Trigonal CdTl4Sb4Te from first principles

CdTl4Sb4Te was built from CdIn4Sb4Se (R3m; itself a constructed crystal) by replacing In by Tl, then replacing Se by Te.

Method
The geometry is from r2SCAN (our DFT code, 500 eV cutoff) under symmetry constraints. Values from PBEsol (our DFT code) and the machine-learned potential PET-MAD-S 1.6 follow a separate relaxation.

Computing times, on virtual CPUs of a shared AMD EPYC server
Method | k-points | One run
r2SCAN (our DFT code) | 6×6×6 | 3.3 min on 1 CPU
PBEsol (our DFT code) | 6×6×6 | 2.1 min on 1 CPU
LAK (VASP) | 6×6×6 | not given
HSE12s (our DFT code) | 4×4×4 | 2.1 min on 4 CPUs
HSE06 (our DFT code) | 4×4×4 | 2.9 min on 4 CPUs
PET-MAD-S 1.6 | n/a | under 1 s on 1 CPU
One run is the wall time to compute the 10-atom cell from scratch, at fixed geometry with those k-points, plus any analysis of its bands, orbitals and charges, which differs between methods. Semilocal runs correct the energies, forces and stresses of HSE12s (our DFT code) and HSE06 (our DFT code) for a coarse k-mesh, and a single run's time leaves them out.

Structure
{"space_group": "R3m (No. 160, hexagonal axes)", "abc_angstrom": [4.731, 4.731, 57.579], "angles": [90, 90, 120], "sites": [["Te", "3a", 0, 0, 0.3476], ["Cd", "3a", 0, 0, 0.9976], ["Tl", "3a", 0, 0, 0.1984], ["Tl", "3a", 0, 0, 0.3987], ["Tl", "3a", 0, 0, 0.5989], ["Tl", "3a", 0, 0, 0.7982], ["Sb", "3a", 0, 0, 0.1479], ["Sb", "3a", 0, 0, 0.5484], ["Sb", "3a", 0, 0, 0.7475], ["Sb", "3a", 0, 0, 0.9488]]}

Properties
Property | r2SCAN | PBEsol | PET-MAD-S 1.6
Formation energy (eV/atom) | −0.024 | 0.081 | −0.042
Volume per atom (Å³) | 37.20 | 36.35 | 36.97
Bulk modulus (GPa) | n/a | 36 | 40
Shear modulus (GPa) | n/a | 14 | 15
Debye temperature from elasticity (K) | n/a | 143 | 148

It has no band gap in r2SCAN. It has none in HSE12s or HSE06 either. VdW-DF2 in the program VASP disagrees on the volume per atom, giving 43.07 Å³.

Stability
At 0 K, r2SCAN finds no imaginary vibration at the zone centre.